Relaxed structures from a DFT study of an adlayer of NH2 on N/Ti-terminated TiN(100)

They can include metastable forms and reference structures, such as a clean host or a free molecule. Learned potentials proposed many of the starting structures, and made any amorphous part.

A slab (H26N61Ti48), relaxed in rev-vdW-DF2 with the first 48 atoms held:
135
Lattice="10.7848 0 0 -4.148 9.9552 0 0 0 22.5" pbc="T T F"
N 0.01 0 6
Ti 2.084 0.415 6
N 4.158 0.83 6
Ti 6.232 1.244 6
N 8.306 1.659 6
Ti -0.405 2.074 6
N 1.669 2.489 6
Ti 3.743 2.904 6
N 5.817 3.318 6
Ti 7.891 3.733 6
N -0.82 4.148 6
Ti 1.254 4.563 6
N 3.328 4.978 6
Ti 5.402 5.392 6
N 7.476 5.807 6
Ti -1.234 6.222 6
N 0.84 6.637 6
Ti 2.914 7.052 6
N 4.988 7.466 6
Ti 7.062 7.881 6
N -1.649 8.296 6
Ti 0.425 8.711 6
N 2.499 9.126 6
Ti 4.573 9.54 6
Ti 0.01 0 8.115
N 2.084 0.415 8.115
Ti 4.158 0.83 8.115
N 6.232 1.244 8.115
Ti 8.306 1.659 8.115
N -0.405 2.074 8.115
Ti 1.669 2.489 8.115
N 3.743 2.904 8.115
Ti 5.817 3.318 8.115
N 7.891 3.733 8.115
Ti -0.82 4.148 8.115
N 1.254 4.563 8.115
Ti 3.328 4.978 8.115
N 5.402 5.392 8.115
Ti 7.476 5.807 8.115
N -1.234 6.222 8.115
Ti 0.84 6.637 8.115
N 2.914 7.052 8.115
Ti 4.988 7.466 8.115
N 7.062 7.881 8.115
Ti -1.649 8.296 8.115
N 0.425 8.711 8.115
Ti 2.499 9.126 8.115
N 4.573 9.54 8.115
N 4.163 0.837 10.248
Ti 6.23 1.236 10.209
N 8.315 1.653 10.246
Ti 3.734 2.917 10.244
N 5.821 3.316 10.245
Ti 7.898 3.738 10.209
N -0.817 4.144 10.249
Ti 5.387 5.396 10.244
N 7.471 5.8 10.248
Ti -1.241 6.227 10.222
Ti 0.417 8.714 10.222
N 2.504 9.125 10.25
N -4.126 9.947 10.19
Ti 2.068 0.421 10.289
Ti -0.368 2.041 10.255
N 1.679 2.494 10.278
Ti 1.26 4.563 10.258
N 3.319 4.984 10.267
N 0.831 6.642 10.292
Ti 2.915 7.047 10.258
N 4.986 7.456 10.279
Ti 7.049 7.894 10.289
N -1.663 8.305 10.29
Ti 4.617 9.519 10.255
N -0.41 2.088 12.245
N 3.783 2.886 12.25
N -1.276 6.193 12.235
N 0.435 8.759 12.236
N 4.558 9.54 12.245
N 2.161 0.478 12.262
N 6.261 1.237 12.295
Ti 8.3 1.664 12.341
N 7.91 3.709 12.295
N 1.187 4.528 12.277
N 5.433 5.362 12.25
N 2.919 7.128 12.278
N 7.033 7.785 12.262
Ti -0.819 4.121 12.441
Ti 2.524 9.136 12.442
Ti 4.2 0.818 12.49
Ti 5.813 3.321 12.481
Ti 7.503 5.772 12.49
Ti 0.696 6.733 12.61
Ti -1.732 8.35 12.61
Ti 1.751 2.496 12.688
Ti 5.013 7.39 12.688
Ti 3.164 5.088 12.892
Ti 10.574 0.149 13.439
N 1.745 6.032 14.233
N -0.53 7.547 14.157
N 8.913 1.255 14.301
N 2.725 3.561 14.303
N 4.403 6.083 14.303
N -2.767 9.043 14.322
N 0.813 1.657 14.42
N 5.886 3.272 14.44
N 5.429 8.579 14.419
N 4.068 0.771 14.484
N -0.847 4.092 14.483
N 7.497 5.913 14.484
N 2.54 9.174 14.483
H 3.65 3.212 14.581
H 5.081 5.363 14.582
H 0.253 2.493 14.69
H -1.064 6.895 14.739
H -0.133 8.287 14.745
H 4.443 8.776 14.69
H 6.52 0.167 14.835
H 8.998 3.88 14.831
H 1.227 5.388 14.831
H 2.138 6.756 14.834
H -2.965 8.174 14.83
H -2.039 9.563 14.825
H 8.314 0.659 14.872
H 9.233 2.036 14.873
H 3.442 1.353 15.041
H 5.615 2.432 14.955
H 6.558 3.848 14.954
H 6.718 6.268 15.038
H 4.707 0.273 15.102
H -0.485 4.848 15.068
H 8.195 5.508 15.106
H 1.99 8.545 15.072
H 1.416 1.412 15.207
H 2.2 3.787 15.153
H 3.994 6.481 15.153
H 5.887 8.117 15.207

A slab (H28N62Ti48), relaxed in rev-vdW-DF2 with the first 48 atoms held:
138
Lattice="10.7848 0 0 -4.148 9.9552 0 0 0 22.5" pbc="T T F"
N 0.01 0 6
Ti 2.084 0.415 6
N 4.158 0.83 6
Ti 6.232 1.244 6
N 8.306 1.659 6
Ti -0.405 2.074 6
N 1.669 2.489 6
Ti 3.743 2.904 6
N 5.817 3.318 6
Ti 7.891 3.733 6
N -0.82 4.148 6
Ti 1.254 4.563 6
N 3.328 4.978 6
Ti 5.402 5.392 6
N 7.476 5.807 6
Ti -1.234 6.222 6
N 0.84 6.637 6
Ti 2.914 7.052 6
N 4.988 7.466 6
Ti 7.062 7.881 6
N -1.649 8.296 6
Ti 0.425 8.711 6
N 2.499 9.126 6
Ti 4.573 9.54 6
Ti 0.01 0 8.115
N 2.084 0.415 8.115
Ti 4.158 0.83 8.115
N 6.232 1.244 8.115
Ti 8.306 1.659 8.115
N -0.405 2.074 8.115
Ti 1.669 2.489 8.115
N 3.743 2.904 8.115
Ti 5.817 3.318 8.115
N 7.891 3.733 8.115
Ti -0.82 4.148 8.115
N 1.254 4.563 8.115
Ti 3.328 4.978 8.115
N 5.402 5.392 8.115
Ti 7.476 5.807 8.115
N -1.234 6.222 8.115
Ti 0.84 6.637 8.115
N 2.914 7.052 8.115
Ti 4.988 7.466 8.115
N 7.062 7.881 8.115
Ti -1.649 8.296 8.115
N 0.425 8.711 8.115
Ti 2.499 9.126 8.115
N 4.573 9.54 8.115
N 0.01 0.002 10.231
Ti 6.244 1.233 10.219
Ti 3.742 2.917 10.233
N 5.816 3.313 10.239
Ti 7.886 3.754 10.241
Ti 1.269 4.521 10.215
N 3.319 4.972 10.209
Ti 5.387 5.381 10.238
Ti -1.256 6.244 10.239
N 0.833 6.627 10.239
Ti 2.902 7.046 10.175
Ti 7.092 7.904 10.238
N -1.651 8.307 10.237
Ti 0.386 8.723 10.23
N 2.492 9.13 10.245
Ti 2.057 0.414 10.283
N 4.154 0.834 10.258
N 8.307 1.66 10.26
Ti -0.408 2.046 10.254
N 1.669 2.485 10.27
N -0.822 4.149 10.268
N 7.475 5.816 10.264
N 4.993 7.46 10.288
Ti 4.603 9.537 10.266
N 1.245 4.519 12.218
N 5.365 5.33 12.2
N 2.882 7.074 12.188
N 2.121 0.52 12.293
N 6.24 1.245 12.283
N -0.438 2.077 12.305
N 3.771 2.922 12.274
N 7.879 3.76 12.292
N -1.199 6.233 12.336
Ti 0.893 6.595 12.308
N 0.434 8.691 12.335
N 4.557 9.498 12.336
Ti 4.805 7.375 12.404
N 7.321 8.005 12.352
Ti 4.16 0.855 12.466
Ti 8.279 1.653 12.458
Ti 5.779 3.323 12.484
Ti -0.827 4.159 12.47
Ti 2.491 9.142 12.535
Ti 7.463 5.824 12.593
Ti 1.699 2.59 12.699
Ti 3.224 5.046 12.983
Ti -1.412 8.21 13.01
Ti 0.224 0.172 13.058
N 6.535 7.474 13.394
N 1.712 6.096 14.164
N 4.357 6.283 14.276
H 6.85 7.748 14.322
N 0.737 1.734 14.371
N 8.172 1.843 14.445
N 5.67 3.359 14.448
N 2.674 3.588 14.377
N -2.534 9.287 14.428
N 4.114 0.892 14.46
N -0.685 4.282 14.476
N 7.58 5.495 14.544
N 2.475 9.027 14.487
H -0.116 2.229 14.632
H 3.227 2.757 14.641
H 5.226 5.853 14.608
H 2.305 0.047 14.695
H 2.118 6.873 14.692
H 4.871 1.488 14.827
H 7.198 1.982 14.753
H 8.697 2.669 14.773
H 6.375 4.013 14.817
H -0.926 5.223 14.809
H 1.178 5.474 14.77
N -0.658 7.71 14.777
H 9.058 0.527 14.912
H 4.79 3.581 14.918
H 8.148 4.717 14.891
H 0.125 7.063 14.873
H 1.563 8.835 14.915
H 5.048 8.805 14.919
N 5.606 9.667 14.931
H 0.007 9.937 14.935
H 0.087 3.934 15.045
H 3.889 6.752 15.055
H 2.958 9.73 15.05
H 1.287 1.547 15.213
H 2.114 3.844 15.193
H 7.492 6.176 15.301
H -2.83 8.849 15.307
H -1.1 7.848 15.686
H 6.121 9.714 15.814

A slab (H28N62Ti48), relaxed in rev-vdW-DF2 with the first 48 atoms held:
138
Lattice="10.7848 0 0 -4.148 9.9552 0 0 0 22.5" pbc="T T F"
N 0.01 0 6
Ti 2.084 0.415 6
N 4.158 0.83 6
Ti 6.232 1.244 6
N 8.306 1.659 6
Ti -0.405 2.074 6
N 1.669 2.489 6
Ti 3.743 2.904 6
N 5.817 3.318 6
Ti 7.891 3.733 6
N -0.82 4.148 6
Ti 1.254 4.563 6
N 3.328 4.978 6
Ti 5.402 5.392 6
N 7.476 5.807 6
Ti -1.234 6.222 6
N 0.84 6.637 6
Ti 2.914 7.052 6
N 4.988 7.466 6
Ti 7.062 7.881 6
N -1.649 8.296 6
Ti 0.425 8.711 6
N 2.499 9.126 6
Ti 4.573 9.54 6
Ti 0.01 0 8.115
N 2.084 0.415 8.115
Ti 4.158 0.83 8.115
N 6.232 1.244 8.115
Ti 8.306 1.659 8.115
N -0.405 2.074 8.115
Ti 1.669 2.489 8.115
N 3.743 2.904 8.115
Ti 5.817 3.318 8.115
N 7.891 3.733 8.115
Ti -0.82 4.148 8.115
N 1.254 4.563 8.115
Ti 3.328 4.978 8.115
N 5.402 5.392 8.115
Ti 7.476 5.807 8.115
N -1.234 6.222 8.115
Ti 0.84 6.637 8.115
N 2.914 7.052 8.115
Ti 4.988 7.466 8.115
N 7.062 7.881 8.115
Ti -1.649 8.296 8.115
N 0.425 8.711 8.115
Ti 2.499 9.126 8.115
N 4.573 9.54 8.115
Ti 2.053 0.418 10.246
N 4.168 0.831 10.246
Ti 6.273 1.245 10.187
N 8.328 1.655 10.242
Ti 3.742 2.938 10.199
N 5.825 3.325 10.242
Ti 7.898 3.732 10.21
Ti 1.268 4.562 10.224
Ti -1.264 6.219 10.231
Ti 2.92 7.051 10.209
Ti 7.037 7.899 10.239
Ti 0.413 8.672 10.189
N -4.132 9.94 10.232
Ti -0.374 2.025 10.262
N 1.684 2.494 10.263
N -0.809 4.131 10.253
N 3.328 4.989 10.255
Ti 5.39 5.418 10.308
N 7.463 5.809 10.28
N 0.826 6.624 10.266
N 4.976 7.477 10.302
N -1.671 8.296 10.306
N 2.486 9.133 10.255
Ti 4.6 9.535 10.284
N 6.28 1.291 12.203
N 3.81 2.891 12.233
N 1.247 4.54 12.245
N -1.294 6.154 12.229
N 2.831 7.102 12.222
N 0.402 8.676 12.194
N 2.2 0.522 12.273
Ti 4.224 0.83 12.296
N -0.367 2.051 12.324
N 7.912 3.683 12.289
N 5.428 5.352 12.266
N 4.489 9.581 12.265
Ti -0.76 4.096 12.443
Ti 8.316 1.647 12.485
Ti 5.78 3.285 12.469
Ti 7.519 5.612 12.594
Ti 0.759 6.637 12.585
N 6.971 8.155 12.573
Ti -1.508 8.315 12.64
Ti 2.363 9.238 12.622
Ti 1.837 2.589 12.7
Ti 4.606 7.597 12.731
Ti 3.213 5.084 12.899
Ti 0.341 0.25 13.268
N 7.063 7.282 13.708
N 5.166 0.164 14.158
N 1.785 5.969 14.238
H 6.159 7.059 14.197
N -0.529 7.256 14.188
N 2.812 3.607 14.304
N 3.474 8.614 14.255
N 8.237 1.725 14.428
N 1.002 1.774 14.443
N -0.607 4.003 14.447
N 4.497 6.173 14.358
H -3.08 7.638 14.425
N -2.112 9.352 14.379
H 2.769 0.099 14.513
N 5.645 3.108 14.457
H 5.213 5.453 14.515
H -1.115 6.478 14.512
H 3.738 3.239 14.556
N 7.6 5.135 14.555
H 3.988 9.422 14.627
H 5.816 0.742 14.697
H 0.395 2.589 14.69
H -1.293 3.263 14.698
H 1.175 5.287 14.7
H 7.926 4.216 14.848
H 0.658 9.396 14.785
H 7.399 2.122 14.866
H 2.064 6.658 14.936
H 8.831 1.141 15.035
H 5.2 2.369 15.003
H -0.163 7.744 15.012
H 3.036 8.138 15.048
N 6.05 9.689 15.041
H 6.064 3.81 15.07
H -0.773 4.784 15.082
H 1.642 1.597 15.218
H 2.283 3.819 15.151
H 4.069 6.396 15.259
H 5.774 8.738 15.305
H -2.268 8.937 15.308
H 7.523 5.729 15.387
H 10.656 0.141 15.86

A slab (H28N62Ti48), relaxed in rev-vdW-DF2 with the first 48 atoms held:
138
Lattice="10.7848 0 0 -4.148 9.9552 0 0 0 22.5" pbc="T T F"
N 0.01 0 6
Ti 2.084 0.415 6
N 4.158 0.83 6
Ti 6.232 1.244 6
N 8.306 1.659 6
Ti -0.405 2.074 6
N 1.669 2.489 6
Ti 3.743 2.904 6
N 5.817 3.318 6
Ti 7.891 3.733 6
N -0.82 4.148 6
Ti 1.254 4.563 6
N 3.328 4.978 6
Ti 5.402 5.392 6
N 7.476 5.807 6
Ti -1.234 6.222 6
N 0.84 6.637 6
Ti 2.914 7.052 6
N 4.988 7.466 6
Ti 7.062 7.881 6
N -1.649 8.296 6
Ti 0.425 8.711 6
N 2.499 9.126 6
Ti 4.573 9.54 6
Ti 0.01 0 8.115
N 2.084 0.415 8.115
Ti 4.158 0.83 8.115
N 6.232 1.244 8.115
Ti 8.306 1.659 8.115
N -0.405 2.074 8.115
Ti 1.669 2.489 8.115
N 3.743 2.904 8.115
Ti 5.817 3.318 8.115
N 7.891 3.733 8.115
Ti -0.82 4.148 8.115
N 1.254 4.563 8.115
Ti 3.328 4.978 8.115
N 5.402 5.392 8.115
Ti 7.476 5.807 8.115
N -1.234 6.222 8.115
Ti 0.84 6.637 8.115
N 2.914 7.052 8.115
Ti 4.988 7.466 8.115
N 7.062 7.881 8.115
Ti -1.649 8.296 8.115
N 0.425 8.711 8.115
Ti 2.499 9.126 8.115
N 4.573 9.54 8.115
Ti 2.047 0.389 10.204
N 4.155 0.823 10.246
Ti 6.247 1.245 10.164
N 8.312 1.671 10.209
Ti -0.358 2.037 10.231
Ti 3.724 2.942 10.202
N 5.816 3.335 10.237
Ti 7.885 3.768 10.194
N -0.813 4.137 10.245
Ti 1.272 4.551 10.233
Ti -1.248 6.207 10.2
Ti 2.921 7.043 10.216
Ti 0.441 8.667 10.187
Ti 4.599 9.527 10.243
N -4.131 9.952 10.222
N 1.684 2.466 10.309
N 3.322 4.988 10.258
Ti 5.378 5.423 10.273
N 7.458 5.823 10.287
N 0.839 6.614 10.268
N 4.976 7.483 10.308
Ti 7.032 7.917 10.279
N -1.656 8.292 10.3
N 2.501 9.134 10.255
N 6.278 1.295 12.213
N -0.423 2.111 12.227
N 3.789 2.911 12.239
N -1.265 6.144 12.198
N 2.855 7.093 12.241
N 0.448 8.667 12.184
Ti 4.306 0.862 12.259
Ti 8.227 1.723 12.268
N 7.896 3.71 12.322
N 1.241 4.523 12.292
N 5.413 5.372 12.264
N 4.491 9.609 12.274
Ti 5.77 3.318 12.438
Ti -0.78 4.139 12.441
Ti 7.509 5.621 12.538
Ti -1.468 8.196 12.464
N 6.888 8.356 12.525
N 2.259 0.48 12.586
Ti 0.81 6.63 12.597
Ti 1.775 2.591 12.706
Ti 4.653 7.545 12.721
Ti 2.42 9.251 12.662
Ti 3.264 5.04 12.937
Ti 10.392 0.377 13.253
N 7.202 7.429 13.575
N -1.798 9.681 13.824
H 6.374 7.12 14.131
N 5.207 0.144 14.177
N -0.542 7.306 14.177
N 8.73 1.467 14.261
N 2.84 3.512 14.345
N 1.855 5.975 14.272
H -2.96 7.821 14.306
N 3.554 8.598 14.296
H 3.191 0.009 14.357
N 0.782 1.792 14.363
N 5.768 3.005 14.44
N 4.562 6.141 14.357
H -2.658 9.643 14.449
N -0.747 4.152 14.451
H 5.387 5.54 14.498
H -0.964 6.446 14.543
H 3.651 2.918 14.56
N 7.519 5.27 14.572
H 5.566 0.957 14.692
H 9.084 2.338 14.685
H 0.136 2.541 14.651
H 4.2 9.264 14.724
H 6.619 2.569 14.812
H -1.641 4.581 14.768
H 1.223 5.358 14.781
H 8.127 0.986 14.929
H 7.257 4.347 14.917
H 2.169 6.683 14.936
H 0.815 9.373 14.857
H -0.16 7.83 14.97
H 3.104 8.101 15.069
H 1.343 1.529 15.179
H 5.366 3.604 15.163
H 2.351 3.725 15.218
H -0.043 4.305 15.175
N 6.509 9.443 15.157
H 4.176 6.384 15.273
H 7.478 5.928 15.357
H 6.064 8.568 15.452
H 10.503 0.156 15.916
